Computed properties of Zr5TiSi4 (P4/m)

Zr5TiSi4 was modelled from Zr5TaSi4 (P4/m; itself a constructed crystal) by replacing Ta by Ti.

How was it computed?
Structure relaxed by r2SCAN in a DFT program. Relaxed separately: the hybrid HSE06 and PBEsol.

Computing times, on virtual CPUs of a shared AMD EPYC server
Method | k-points | One run
r2SCAN | 5×5×9 | 48 s on 1 CPU
PBEsol | 5×5×9 | 23 s on 1 CPU
r2SCAN+SOC | 5×5×9 | 92 s on 1 CPU
HSE06 | 5×5×9 | 44 s on 6 CPUs
HISS | 5×5×9 | 60 s on 6 CPUs
PBEsol+DMFT (w2dynamics) | 10×6×6 | not given
One run is the wall time to compute the 10-atom cell from scratch, at fixed geometry with those k-points, plus any analysis of its bands, orbitals and charges, which differs between methods. DMFT's k-points and times are for primitive cells, which can have fewer atoms, and one run covers its bands and all the iterations of its loop.

The resistivity is only the part that phonons cause in a perfect, ordered crystal, by the Boltzmann equation with harmonic phonons and no thermal expansion. In tests, half of 74 compounds measured 1.1 to 2 times r2SCAN's value, or 1.2 to 2.1 times PBEsol's, in part from their defects. A quarter measured more, carbides often several times as much, and a few about a third less than was computed. The mean over directions is the inverse of the mean conductivity, and is near a polycrystal's value. HSE06 tends to make a metal's bands too wide and its moments too large, so a GGA is often nearer to measurement.

Where are the atoms?
The crystal is tetragonal (P4/m). Its primitive cell in extended XYZ format, in Å:
10
Lattice="6.9878 0 0 0 6.9878 0 0 0 3.7303" pbc="T T T"
Si 0.885 4.335 0
Si 6.103 2.652 0
Si 2.652 0.885 0
Si 4.335 6.103 0
Zr 0 0 0
Zr 1.235 2.294 1.865
Zr 5.753 4.693 1.865
Zr 4.693 1.235 1.865
Zr 2.294 5.753 1.865
Ti 3.494 3.494 0

What is known of its stability?
At 0 K, r2SCAN finds no imaginary vibration in a supercell of 160 atoms.

What does the calculation predict?
Formation energy (eV/atom): r2SCAN gives −0.912, HSE06 gives −0.946, PBEsol gives −0.937
Volume per atom (Å³): r2SCAN gives 18.21, HSE06 gives 18.05, PBEsol gives 17.73
Resistivity from phonons at 300 K (mean over directions), in μΩ cm: r2SCAN gives 39.2, PBEsol gives 38.0
Bulk modulus (GPa): PBEsol gives 144

It has no band gap in r2SCAN, and the states at the Fermi level are mainly Zr d and Ti d. It has none in HSE06 or HISS either. Dynamical mean-field theory (PBEsol+DMFT in w2dynamics; U = 3.7 eV and J = 0.57 eV on Ti d) describes the paramagnet at 600 K. Such results depend on U and J. The paramagnet is a Fermi liquid. It has a mass enhancement of 1.1 and no large unscreened d moment.